Relaxed structures: Si0.09375Ge0.90625/Si0.40625Ge0.59375 on Ge(001)

Each layer is strained to the substrate's lattice, and an alloy is one quasirandom cell.

A superlattice of the two layers (Ge71Si25), relaxed in r2SCAN:
96
Lattice="7.9903 0 0 0 7.9903 0 0 0 33.2938" pbc="T T T"
Si 0.018 0.009 0.725
Ge 3.999 4.01 0.678
Ge 7.988 3.985 0.693
Ge 3.976 7.974 0.723
Si 1.971 0.004 2.071
Ge 6.02 0.024 2.102
Ge 2.001 3.993 2.088
Ge 5.99 3.971 2.112
Ge 1.994 1.967 3.469
Si 5.994 1.994 3.49
Ge 1.991 6.025 3.466
Ge 5.997 5.996 3.497
Ge 4.019 1.991 4.869
Ge 7.965 1.995 4.871
Ge 0.005 5.996 4.899
Ge 3.989 6 4.891
Ge 3.999 0.005 6.302
Ge 7.986 0.006 6.301
Ge 0 3.989 6.297
Ge 3.995 3.991 6.298
Ge 1.997 0.005 7.709
Ge 5.993 0 7.715
Ge 1.993 3.99 7.715
Ge 5.998 3.996 7.721
Ge 1.993 1.995 9.128
Ge 5.999 1.989 9.134
Ge 1.993 5.996 9.127
Ge 5.998 6.001 9.133
Ge 3.992 1.994 10.532
Ge 3.996 5.996 10.537
Ge 0.005 1.967 10.558
Ge 0 6.023 10.562
Ge 4.001 3.991 11.941
Ge 7.985 3.991 11.942
Si 0.023 0.003 11.958
Ge 3.971 0.004 11.954
Si 1.973 0 13.309
Ge 6.018 0.028 13.328
Ge 1.997 3.996 13.339
Ge 5.994 3.967 13.37
Ge 1.993 1.961 14.706
Si 5.995 1.981 14.737
Ge 1.995 6.03 14.713
Ge 5.994 6.008 14.736
Ge 4.014 1.981 16.114
Ge 7.97 1.963 16.114
Ge 0.001 6.026 16.138
Ge 3.992 6.008 16.147
Si 0.014 0.003 17.523
Si 3.979 0.009 17.512
Si 3.998 3.985 17.472
Ge 7.986 3.991 17.496
Si 2.001 0.004 18.827
Ge 5.988 0.022 18.87
Ge 2.032 3.992 18.855
Ge 5.957 3.973 18.88
Ge 2.003 1.961 20.229
Ge 2.03 6.03 20.234
Si 5.987 1.994 20.251
Ge 5.961 5.996 20.284
Ge 4.02 1.985 21.625
Ge 7.965 1.989 21.626
Ge 0.016 6 21.647
Si 3.98 6.004 21.644
Ge 0.029 3.99 23.046
Ge 3.965 4.019 23.006
Ge 3.998 7.965 23.035
Ge 7.987 0.003 23.075
Si 2.015 0.025 24.409
Si 2.011 3.97 24.413
Ge 5.979 4.027 24.42
Si 5.975 7.96 24.415
Si 2.035 1.994 25.742
Ge 2.029 5.996 25.748
Ge 5.957 1.963 25.771
Si 5.961 6.028 25.778
Ge 0.036 1.964 27.111
Si 3.962 1.992 27.134
Si 4.016 6 27.139
Ge 7.967 6.029 27.118
Si 4 3.993 28.441
Si 0.028 0 28.507
Si 3.967 0.004 28.459
Ge 7.985 3.996 28.485
Ge 5.98 0.028 29.823
Ge 2.035 4.008 29.834
Si 2.01 7.979 29.812
Ge 5.955 3.967 29.865
Ge 2.005 1.963 31.189
Si 5.987 1.981 31.228
Ge 2.034 6.029 31.235
Ge 5.96 6.01 31.247
Ge 4.014 1.98 32.593
Ge 7.973 1.962 32.594
Ge 0.003 6.027 32.63
Si 3.995 6.01 32.629
